Relaxed structures from a DFT study of Co substituting for Si at the (011) twin boundary in C54 TiSi2

They can include metastable forms and reference structures, such as a clean host or a free molecule. Learned potentials proposed many of the starting structures, and made any amorphous part.

A bicrystal and its third vector (CoSi127Ti64, net moment 1.8 μB), relaxed in r2SCAN:
192
Lattice="9.5577 5.9227 0.0024 -9.5577 5.9227 -0.0049 0.0091 -0.0051 23.8952" pbc="T T T"
Ti -0.639 1.71 -0.002
Ti -4.142 4.671 -0.002
Ti 0.637 4.67 0
Ti 5.415 4.671 0.004
Ti -5.418 7.633 -0.005
Ti -0.64 7.633 0
Ti 4.139 7.632 -0.001
Ti 0.637 10.594 0
Si -3.002 2.647 1.15
Si 1.779 2.648 1.155
Si -6.559 5.609 1.152
Si -1.779 5.61 1.151
Si 2.999 5.608 1.154
Si 7.777 5.607 1.157
Si -3.002 8.571 1.154
Si 1.776 8.569 1.154
Si 0.604 0.647 1.992
Si -5.386 3.608 1.988
Si -0.605 3.61 1.991
Si 4.174 3.608 1.993
Si -4.176 6.571 1.993
Si 0.602 6.571 1.994
Si 5.382 6.57 1.992
Si -0.605 9.533 1.994
Ti -1.778 1.571 3.02
Ti -3.003 4.533 3.02
Ti 1.777 4.535 3.03
Ti 6.557 4.535 3.032
Ti -6.558 7.494 3.024
Ti -1.779 7.496 3.027
Ti 2.998 7.495 3.026
Ti 1.776 10.455 3.026
Si 0.591 2.503 3.977
Si -5.37 5.466 3.973
Si -0.593 5.468 3.977
Si 4.188 5.467 3.976
Si -4.191 8.43 3.98
Si 0.585 8.43 3.984
Si 5.367 8.43 3.975
Si -0.587 11.39 3.982
Si -1.786 3.513 5.009
Si 2.992 3.516 5.028
Si -7.775 6.475 5.02
Si -2.994 6.478 5.018
Si 1.786 6.482 5.026
Si 6.565 6.481 5.013
Si -1.788 9.443 5.025
Si 2.988 9.441 5.021
Ti -0.591 1.478 5.971
Ti -4.185 4.438 5.965
Ti 0.6 4.434 5.969
Ti 5.374 4.444 5.98
Ti -5.376 7.395 5.971
Ti -0.599 7.403 5.987
Ti 4.18 7.404 5.971
Ti 0.588 10.358 5.993
Si -2.99 2.405 6.918
Si 1.787 2.387 6.936
Si -1.786 5.339 6.905
Si -6.566 5.358 6.93
Si 2.996 5.354 6.929
Si 7.769 5.374 6.929
Si -3 8.323 6.918
Si 1.791 8.32 6.928
Si 0.571 0.444 7.996
Si -5.362 3.411 7.97
Si -0.578 3.412 7.962
Si 4.209 3.401 7.99
Si -4.198 6.377 7.98
Si 0.605 6.374 7.98
Si 5.368 6.39 7.959
Si -0.631 9.353 8.039
Ti -1.777 1.398 8.91
Ti -2.996 4.346 8.919
Ti 1.789 4.338 8.926
Ti 6.547 4.379 8.907
Ti -1.778 7.243 8.871
Ti -6.549 7.3 8.929
Ti 2.997 7.308 8.926
Ti 1.78 10.256 8.918
Si 4.183 5.272 9.949
Si 0.61 2.305 9.959
Si -0.587 5.248 9.957
Si -5.379 5.258 9.958
Si 0.535 8.239 9.978
Si 5.394 8.222 9.959
Si -4.059 8.251 10.015
Si -0.659 11.162 9.966
Co -1.719 9.073 10.679
Si -1.773 3.265 10.796
Si 3.028 3.265 10.79
Si -7.795 6.212 10.78
Si -2.963 6.227 10.806
Si 1.765 6.233 10.795
Si 6.6 6.207 10.789
Si 2.993 9.186 10.796
Ti -4.135 4.194 11.946
Ti 5.442 4.206 11.943
Ti -5.409 7.152 11.933
Ti 4.149 7.163 11.948
Ti 0.619 10.121 11.945
Ti -0.624 1.246 11.952
Ti 0.652 4.195 11.957
Ti -0.63 7.098 11.996
Si -1.754 9.204 12.987
Si -1.77 3.259 13.104
Si 3.015 3.258 13.099
Si -7.772 6.223 13.094
Si -2.998 6.216 13.113
Si 1.792 6.22 13.109
Si 6.581 6.23 13.097
Si 3.006 9.182 13.102
Si 0.619 2.297 13.946
Si -5.374 5.258 13.938
Si 4.191 5.259 13.938
Si -4.151 8.223 13.925
Si 0.598 8.228 13.947
Si 5.397 8.218 13.941
Si -0.597 11.176 13.944
Si -0.586 5.243 13.963
Ti -1.763 1.374 14.975
Ti -2.988 4.332 14.975
Ti 1.798 4.331 14.977
Ti 6.585 4.327 14.954
Ti -6.544 7.295 14.969
Ti -1.761 7.3 14.966
Ti 3.016 7.299 14.973
Ti 1.794 10.257 14.977
Si 0.605 0.44 15.924
Si -5.353 3.401 15.926
Si -0.574 3.398 15.93
Si 4.212 3.399 15.918
Si -4.172 6.365 15.922
Si 0.607 6.359 15.929
Si 5.388 6.356 15.921
Si -0.575 9.326 15.921
Si -2.977 2.388 16.965
Si 1.804 2.389 16.968
Si 3.009 5.349 16.967
Si 7.784 5.35 16.967
Si -6.548 5.351 16.965
Si -1.77 5.354 16.963
Si -2.972 8.313 16.959
Si 1.803 8.313 16.968
Ti -0.58 1.465 17.92
Ti -4.166 4.429 17.919
Ti 0.614 4.428 17.924
Ti 5.392 4.427 17.923
Ti -5.357 7.392 17.914
Ti -0.58 7.391 17.922
Ti 4.199 7.39 17.92
Ti 0.612 10.352 17.921
Si -1.77 3.508 18.872
Si 3.009 3.507 18.875
Si -7.754 6.469 18.871
Si -2.975 6.471 18.875
Si 1.805 6.47 18.875
Si 6.582 6.466 18.875
Si -1.771 9.431 18.874
Si 3.008 9.43 18.875
Si 0.606 2.496 19.917
Si -5.351 5.458 19.914
Si -0.574 5.459 19.914
Si 4.207 5.458 19.916
Si -4.172 8.419 19.915
Si 0.606 8.42 19.917
Si 5.385 8.419 19.916
Si -0.573 11.38 19.916
Ti -1.761 1.562 20.866
Ti -2.984 4.524 20.866
Ti 1.794 4.524 20.869
Ti 6.574 4.523 20.874
Ti -6.54 7.485 20.864
Ti -1.761 7.486 20.869
Ti 3.018 7.485 20.87
Ti 1.795 10.447 20.869
Si 0.621 0.638 21.904
Si -5.366 3.599 21.9
Si -0.588 3.599 21.901
Si 4.193 3.598 21.902
Si -4.157 6.561 21.903
Si 0.621 6.56 21.903
Si 5.4 6.56 21.903
Si -0.588 9.522 21.903
Si -2.984 2.637 22.738
Si 1.796 2.636 22.742
Si -6.54 5.599 22.739
Si -1.762 5.6 22.738
Si 3.018 5.597 22.741
Si 7.796 5.598 22.746
Si -2.983 8.561 22.742
Si 1.794 8.56 22.741
